Relaxed point defects in MgAl2TeSeS2 (R3m)

Each is one defect in a periodic cell, named by the atoms that it adds and removes. Nearby atoms may have rearranged, and its site needn't be the most stable one. Unless it was free, the lattice is the bulk crystal's, which may come from another functional.

Mg in place of one Al atom (Al13Mg8S14Se7Te7, charge +1), relaxed in r2SCAN+rVV10:
49
Lattice="-9.7681 -3.3838 0 -7.8145 6.7676 0 -1.9536 -1.1279 -12.8146" pbc="T T T"
Mg -7.835 2.29 -12.808
Mg -1.987 -1.098 -12.553
S -13.417 3.502 -11.889
S -15.608 0.022 -11.575
S -9.711 -3.4 -11.53
S -11.732 -0.143 -11.437
S -7.95 0.065 -11.441
S -3.986 0.051 -11.408
S -9.755 3.345 -11.441
Al -13.245 3.663 -9.565
Al -9.631 -3.225 -9.368
Al -15.456 0.083 -9.412
Al -11.573 0.088 -9.277
Al -7.688 0.136 -9.279
Al -3.738 0.191 -9.251
Al -9.542 3.485 -9.284
Te -15.311 2.458 -8.389
Te -11.556 2.391 -8.052
Te -9.625 -1.027 -7.954
Te -5.701 -1.028 -8.035
Te -7.595 2.397 -7.964
Te -9.576 5.763 -7.998
Te -13.552 -0.961 -7.939
Se -11.818 -0.12 -4.52
Se -7.947 -0.115 -4.497
Se -4.117 -0.021 -4.497
Se -9.86 3.184 -4.514
Se -13.755 3.289 -4.468
Se -5.984 3.356 -4.529
Se -9.901 -3.468 -4.408
Al -9.888 -1.251 -3.455
Al -5.991 -1.19 -3.499
Al -11.788 2.108 -3.508
Al -7.913 2.146 -3.531
Al -15.763 2.211 -3.489
Al -4.055 2.197 -3.539
Mg -10.028 5.461 -3.327
S -3.958 2.363 -1.36
S -9.888 -1.229 -1.269
S -5.915 -1.159 -1.312
S -7.736 2.132 -1.346
S -15.842 2.223 -1.303
S -11.718 2.209 -1.325
S -10.167 5.442 -0.649
Mg -13.809 3.277 -0.247
Mg -7.883 -0.105 -0.039
Mg -11.754 -0.019 -0.014
Mg -4.179 0.343 -0.021
Mg -9.581 2.997 -0.006
